Relaxed point defects in CuCdGaS3 (Cm)

Each is one defect in a periodic cell, named by the atoms that it adds and removes. Nearby atoms may have rearranged, and its site needn't be the most stable one. Unless it was free, the lattice is the bulk crystal's, which may come from another functional.

Cr in place of one Ga atom (Cd8CrCu8Ga7S24, charge +1, atomic moments summing to 1.8 μB), relaxed in HSE06:
48
Lattice="2.3678 7.6942 -5.0173 2.3678 -7.6942 -5.0173 -10.4908 0 -4.9899" pbc="T T T"
S -2.953 -1.935 -12.012
S -2.953 1.926 -12.012
Ga -5.224 -1.925 -11.887
Ga -5.224 1.916 -11.886
Cr 1.161 -0.001 -11.698
S -5.87 -3.843 -10.677
S -5.875 -0.005 -10.686
S -5.869 3.834 -10.677
Cu -1.661 -1.935 -10.062
Cu -1.661 1.93 -10.061
S -8.554 -5.764 -8.88
S -2.147 -3.849 -8.879
S -8.586 -1.916 -8.856
S -2.14 -0.002 -8.895
S -8.586 1.911 -8.856
S -2.147 3.846 -8.879
S -8.554 5.76 -8.881
Cd 1.85 -1.934 -8.475
Cd -4.621 -0.005 -8.466
Cd 1.849 1.932 -8.476
Cd -4.632 -3.831 -8.449
Cd -4.63 3.822 -8.448
S 1.111 -3.828 -6.996
S -5.323 -1.907 -6.956
S 1.117 -0.001 -7.025
S -5.324 1.898 -6.957
S 1.112 3.826 -6.997
Ga -1.133 -3.771 -6.87
Ga -7.598 -1.93 -6.853
Ga -1.133 -0.001 -6.883
Ga -7.599 1.921 -6.853
Ga -1.133 3.77 -6.871
S -1.803 -5.657 -5.696
S -1.817 -1.884 -5.672
S -8.238 -0.004 -5.66
S -1.816 1.883 -5.673
S -1.802 5.655 -5.695
Cu 2.369 -0.002 -5.052
Cu 2.378 -3.83 -5.048
Cu -4.082 -1.891 -4.983
Cu -4.08 1.889 -4.985
Cu 2.38 3.826 -5.049
S -4.453 0 -3.738
Cd -0.555 -1.916 -3.414
Cd -6.995 -0.004 -3.436
Cd -0.555 1.913 -3.412
S -1.331 -0.002 -1.956
Cu -0.004 -0.001 -0.041

Cr in place of one Ga atom (Cd8CrCu8Ga7S24, atomic moments summing to 2.6 μB), relaxed in HSE06:
48
Lattice="2.3678 7.6942 -5.0173 2.3678 -7.6942 -5.0173 -10.4908 0 -4.9899" pbc="T T T"
S -2.957 -1.924 -12.015
S -2.954 1.917 -12.015
Ga -5.216 -1.925 -11.88
Ga -5.213 1.918 -11.878
Cr 1.161 -0.001 -11.692
S -5.868 -3.844 -10.676
S -5.87 -0.003 -10.674
S -5.868 3.837 -10.675
Cu -1.66 -1.926 -10.079
Cu -1.651 1.916 -10.082
S -8.561 -5.763 -8.867
S -2.141 -3.834 -8.886
S -8.603 -1.918 -8.852
S -2.128 -0.003 -8.896
S -8.601 1.913 -8.852
S -2.141 3.824 -8.889
S -8.564 5.762 -8.869
Cd 1.828 -1.939 -8.494
Cd 1.832 1.939 -8.485
Cd -4.603 -3.839 -8.444
Cd -4.594 -0.003 -8.446
Cd -4.603 3.832 -8.443
S 1.106 -3.824 -6.995
S -5.326 -1.918 -6.961
S 1.119 -0.002 -7.029
S -5.325 1.911 -6.96
S 1.104 3.824 -6.992
Ga -1.152 -3.761 -6.879
Ga -7.591 -1.926 -6.859
Ga -1.142 -0.003 -6.882
Ga -7.59 1.919 -6.859
Ga -1.155 3.756 -6.881
S -1.792 -5.64 -5.696
S -1.822 -1.879 -5.667
S -8.234 -0.003 -5.658
S -1.822 1.874 -5.667
S -1.8 5.636 -5.702
Cu 2.368 -0.003 -5.054
Cu 2.377 -3.83 -5.047
Cu -4.092 -1.891 -4.982
Cu -4.09 1.882 -4.98
Cu 2.378 3.828 -5.044
S -4.45 -0.006 -3.75
Cd -0.584 -1.911 -3.409
Cd -6.947 -0.005 -3.441
Cd -0.581 1.912 -3.411
S -1.322 0.002 -1.945
Cu 0.003 0.001 -0.032

Cr in place of one Ga atom (Cd8CrCu8Ga7S24, charge -1, atomic moments summing to 3.3 μB), loosely relaxed in HSE06:
48
Lattice="2.3678 7.6942 -5.0173 2.3678 -7.6942 -5.0173 -10.4908 0 -4.9899" pbc="T T T"
S -2.973 -1.929 -11.98
S -2.972 1.924 -11.98
Ga -5.224 -1.94 -11.864
Ga -5.224 1.934 -11.864
S -5.864 -3.882 -10.689
S -5.874 -0.003 -10.671
S -5.865 3.876 -10.688
Cu -1.657 -1.937 -10.057
Cu -1.658 1.934 -10.056
S -2.143 -3.839 -8.87
S -8.6 -1.935 -8.871
S -2.121 -0.002 -8.885
S -8.601 1.93 -8.87
S -2.143 3.837 -8.87
S -8.575 -5.771 -8.844
S -8.575 5.765 -8.845
Cd -4.592 -3.875 -8.451
Cd 1.801 -1.946 -8.529
Cd 1.8 1.94 -8.53
Cd -4.591 3.872 -8.451
Cd -4.583 -0.002 -8.442
S 1.115 -3.821 -6.994
S -5.3 -1.942 -6.992
S 1.133 -0.003 -7.033
S -5.299 1.939 -6.992
S 1.114 3.817 -6.995
Ga -1.152 -3.777 -6.858
Ga -7.563 -1.91 -6.892
Ga -1.13 -0.004 -6.871
Ga -7.563 1.903 -6.892
Ga -1.153 3.772 -6.857
S -1.815 -5.617 -5.695
S -1.807 -1.875 -5.655
S -8.224 -0.004 -5.688
S -1.807 1.866 -5.657
S -1.813 5.613 -5.695
Cu 2.362 -0.002 -5.051
Cu 2.381 -3.856 -5.049
Cu -4.078 -1.886 -4.991
Cu -10.439 -0.002 -4.967
Cu -4.08 1.884 -4.993
Cu 2.38 3.85 -5.05
S -4.618 -0.001 -3.843
Cd -0.581 -1.881 -3.378
Cd -7.02 -0.002 -3.424
Cd -0.584 1.874 -3.378
S -1.21 -0.004 -1.878
Cr -3.578 -0.001 -1.748

Cr in place of one Ga atom (Cd8CrCu8Ga7S24, charge -3, atomic moments summing to 3.2 μB), relaxed in HSE06:
48
Lattice="2.3678 7.6942 -5.0173 2.3678 -7.6942 -5.0173 -10.4908 0 -4.9899" pbc="T T T"
S -2.979 -1.921 -11.989
S -2.992 1.884 -11.992
Ga -5.237 -2.041 -11.862
Cr 1.206 -0.005 -11.68
Ga -5.309 1.918 -11.624
S -5.871 -3.964 -10.691
S -5.904 4.136 -10.657
S -5.912 -0.27 -10.626
Cu -1.707 1.959 -10.077
Cu -1.718 -1.962 -10.034
S -2.176 -3.876 -8.855
S -8.59 -1.95 -8.883
S -2.115 0.007 -8.892
S -8.531 1.949 -8.934
S -2.153 3.866 -8.866
S -8.524 -5.791 -8.76
S -8.593 5.786 -8.846
Cd 1.787 -1.941 -8.511
Cd -4.58 -0.018 -8.501
Cd 1.859 1.941 -8.538
Cd -4.609 3.917 -8.516
Cd -4.638 -3.921 -8.426
S -5.283 1.949 -7.069
S 1.106 -3.854 -6.99
S -5.321 -1.929 -7.031
S 1.108 0.012 -7.034
S 1.084 3.829 -7.011
Ga -7.587 -1.793 -6.882
Ga -1.149 0.002 -6.871
Ga -7.541 1.907 -6.924
Ga -1.17 -3.855 -6.839
Ga -1.182 3.837 -6.839
S -1.8 -1.892 -5.692
S -8.181 0.095 -5.672
S -1.808 1.885 -5.678
S -1.85 -5.613 -5.611
S -1.869 5.604 -5.618
Cu 2.349 -0.028 -5.059
Cu 2.369 3.91 -5.087
Cu 2.368 -3.915 -5.018
Cu -4.064 -1.891 -5.043
Cu -10.452 0.026 -4.993
Cu -4.076 1.883 -5.038
S -4.49 -0.009 -3.888
Cd -0.575 -1.884 -3.411
Cd -6.866 0.013 -3.407
Cd -0.527 1.879 -3.427
S -1.131 0.01 -1.966

Cr in place of one Ga atom (Cd8CrCu8Ga7S24, charge -2, atomic moments summing to 3.8 μB), relaxed in HSE06:
48
Lattice="2.3678 7.6942 -5.0173 2.3678 -7.6942 -5.0173 -10.4908 0 -4.9899" pbc="T T T"
S -2.978 -1.895 -11.981
S -2.979 1.893 -11.98
Ga -5.226 -1.927 -11.871
Ga -5.227 1.921 -11.872
Cr 1.213 -0.001 -11.671
S -5.866 -3.874 -10.686
S -5.881 -0.003 -10.659
S -5.866 3.868 -10.687
Cu -1.714 -1.961 -10.02
Cu -1.72 1.965 -10.015
S -2.161 -3.881 -8.855
S -8.566 -1.952 -8.889
S -2.125 0 -8.882
S -8.569 1.945 -8.888
S -2.162 3.884 -8.852
S -8.579 -5.791 -8.848
S -8.577 5.782 -8.848
Cd 1.787 -1.95 -8.516
Cd 1.783 1.936 -8.523
Cd -4.604 -3.904 -8.445
Cd -4.579 -0.002 -8.434
Cd -4.605 3.902 -8.447
S 1.094 -3.852 -6.993
S -5.322 -1.95 -7.022
S 1.115 -0.004 -7.021
S -5.322 1.949 -7.024
S 1.096 3.841 -6.995
Ga -7.579 -1.907 -6.889
Ga -1.149 -0.003 -6.858
Ga -7.579 1.901 -6.889
Ga -1.18 -3.852 -6.826
Ga -1.177 3.846 -6.824
S -1.808 -1.893 -5.681
S -8.187 -0.003 -5.662
S -1.807 1.888 -5.681
S -1.881 -5.613 -5.615
S -1.873 5.609 -5.611
Cu 2.373 -3.885 -5.061
Cu 2.372 3.875 -5.062
Cu -4.06 -1.884 -5.041
Cu -10.443 -0.005 -5.022
Cu 2.351 -0.002 -5.045
Cu -4.063 1.887 -5.045
S -4.475 0.002 -3.886
Cd -0.573 -1.887 -3.424
Cd -6.84 0 -3.422
Cd -0.576 1.874 -3.421
S -1.133 -0.008 -1.968

Cr in place of one Ga atom (Cd8CrCu8Ga7S24, charge +3, atomic moments summing to 1.8 μB), relaxed in HSE06:
48
Lattice="2.3678 7.6942 -5.0173 2.3678 -7.6942 -5.0173 -10.4908 0 -4.9899" pbc="T T T"
S -2.933 -1.935 -12.025
S -2.933 1.926 -12.024
Ga -5.203 -1.936 -11.891
Ga -5.203 1.93 -11.894
Cr 1.137 -0.002 -11.725
S -5.874 -3.839 -10.692
S -5.868 -0.002 -10.718
S -5.872 3.836 -10.696
Cu -1.691 -1.895 -10.053
Cu -1.689 1.891 -10.053
S -8.541 -5.735 -8.89
S -2.134 -3.81 -8.872
S -2.153 -0.002 -8.86
S -2.133 3.806 -8.873
S -8.542 5.728 -8.888
S -8.608 -1.877 -8.836
S -8.609 1.878 -8.834
Cd -4.635 -3.827 -8.465
Cd 1.856 -1.943 -8.523
Cd -4.665 -0.004 -8.474
Cd 1.858 1.932 -8.523
Cd -4.635 3.82 -8.468
S 1.139 -0.005 -7.056
S 1.131 -3.8 -6.998
S -5.321 -1.911 -6.961
S -5.321 1.905 -6.962
S 1.131 3.791 -7
Ga -1.109 -3.747 -6.852
Ga -1.109 3.743 -6.852
Ga -7.585 -1.914 -6.825
Ga -1.106 -0.002 -6.839
Ga -7.585 1.914 -6.822
S -1.791 -5.648 -5.732
S -1.798 -1.878 -5.657
S -8.254 -0.001 -5.66
S -1.798 1.873 -5.658
S -1.79 5.644 -5.732
Cu 2.359 -3.776 -5.021
Cu -4.082 -1.924 -4.989
Cu 2.334 0.002 -5.043
Cu -4.083 1.921 -4.99
Cu 2.362 3.772 -5.021
S -4.441 -0.002 -3.775
Cd -6.992 -0.003 -3.458
Cd -0.593 -1.912 -3.371
Cd -0.598 1.903 -3.371
S -1.355 -0.005 -1.929
Cu -0.01 -0.003 -0.018
